Relaxed crystal structures

AgCr3O8 (C2/m), relaxed in r2SCAN:
{"group": "C2/m", "cell": {"a": 8.456, "b": 5.477, "c": 6.892, "beta": 92.31}, "sites": [["Ag", "2a", 0, 0, 0], ["Cr", "2c", 0, 0, 0.5], ["Cr", "4i", 0.3517, 0, 0.2788], ["O", "4i", 0.2233, 0, 0.4504], ["O", "4i", 0.2613, 0, 0.0703], ["O", "8j", 0.0356, 0.2472, 0.7021]]}

Ag3V4O12 (P1), relaxed in r2SCAN:
{"group": "P1", "cell": {"a": 7.08, "b": 8.68, "c": 8.803, "alpha": 75.32, "beta": 81.4, "gamma": 68.64}, "sites": [["Ag", "1a", 0, 0, 0], ["Ag", "1a", -0.0078, 0.1626, 0.577], ["Ag", "1a", 0.3493, 0.2534, 0.1805], ["Ag", "1a", 0.4299, 0.6233, 0.0862], ["Ag", "1a", 0.5087, 0.9981, 0.9796], ["Ag", "1a", 0.923, 0.6231, 0.0894], ["V", "1a", 0.109, 0.5496, 0.4524], ["V", "1a", 0.126, 0.3588, 0.8313], ["V", "1a", 0.2312, 0.8904, 0.3429], ["V", "1a", 0.2482, 0.6936, 0.7204], ["V", "1a", 0.6096, 0.5536, 0.448], ["V", "1a", 0.6242, 0.3591, 0.829], ["V", "1a", 0.7264, 0.8952, 0.3476], ["V", "1a", 0.7481, 0.6953, 0.719], ["O", "1a", 0.0328, 0.6251, 0.6992], ["O", "1a", 0.0863, 0.3896, 0.019], ["O", "1a", 0.157, 0.0966, 0.3213], ["O", "1a", 0.1801, 0.8869, 0.6063], ["O", "1a", 0.2015, 0.7246, 0.9041], ["O", "1a", 0.1545, 0.5222, 0.2663], ["O", "1a", 0.1658, 0.3569, 0.5638], ["O", "1a", 0.2073, 0.1484, 0.8602], ["O", "1a", 0.2801, 0.867, 0.1475], ["O", "1a", 0.3248, 0.6182, 0.473], ["O", "1a", 0.3602, 0.4138, 0.7783], ["O", "1a", 0.501, 0.8234, 0.3858], ["O", "1a", 0.5306, 0.6264, 0.7022], ["O", "1a", 0.5628, 0.3861, 0.017], ["O", "1a", 0.6224, 0.099, 0.3152], ["O", "1a", 0.6867, 0.8821, 0.5992], ["O", "1a", 0.7018, 0.7327, 0.9021], ["O", "1a", 0.6548, 0.524, 0.2658], ["O", "1a", 0.6846, 0.3611, 0.566], ["O", "1a", 0.7265, 0.1485, 0.8553], ["O", "1a", 0.7798, 0.8649, 0.151], ["O", "1a", 0.8281, 0.6184, 0.4718], ["O", "1a", 0.8564, 0.4209, 0.79], ["O", "1a", 0.9979, 0.8361, 0.3825]]}

Ag3V4O12 (P2/c), relaxed in r2SCAN:
{"group": "P2/n", "cell": {"a": 10.64, "b": 9.125, "c": 5.903, "beta": 106.22}, "sites": [["Ag", "2f", 0.75, 0.6629, 0.25], ["Ag", "2e", 0.75, 0.8556, 0.75], ["Ag", "2e", 0.75, 0.4579, 0.75], ["V", "4g", 0.0336, 0.8417, 0.2667], ["V", "4g", 0.4511, 0.6625, 0.726], ["O", "4g", 0.8693, 0.8317, 0.1738], ["O", "4g", 0.6122, 0.6472, 0.8055], ["O", "4g", 0.0745, 1.0138, 0.2803], ["O", "4g", 0.3855, 0.4949, 0.6943], ["O", "4g", 0.1017, 0.7484, 0.0587], ["O", "4g", 0.4035, 0.7547, 0.9524]]}

AgVO3 (C2/c), no spin, relaxed in r2SCAN:
{"group": "C2/c", "cell": {"a": 10.721, "b": 9.977, "c": 5.771, "beta": 110.76}, "sites": [["Ag", "4e", 0, 0.9121, 0.25], ["Ag", "4e", 0, 0.2407, 0.25], ["V", "8f", 0.3152, 0.0833, 0.2659], ["O", "8f", 0.1493, 0.0815, 0.1571], ["O", "8f", 0.3695, 0.2373, 0.3584], ["O", "8f", 0.3688, 0.0326, 0.0198]]}
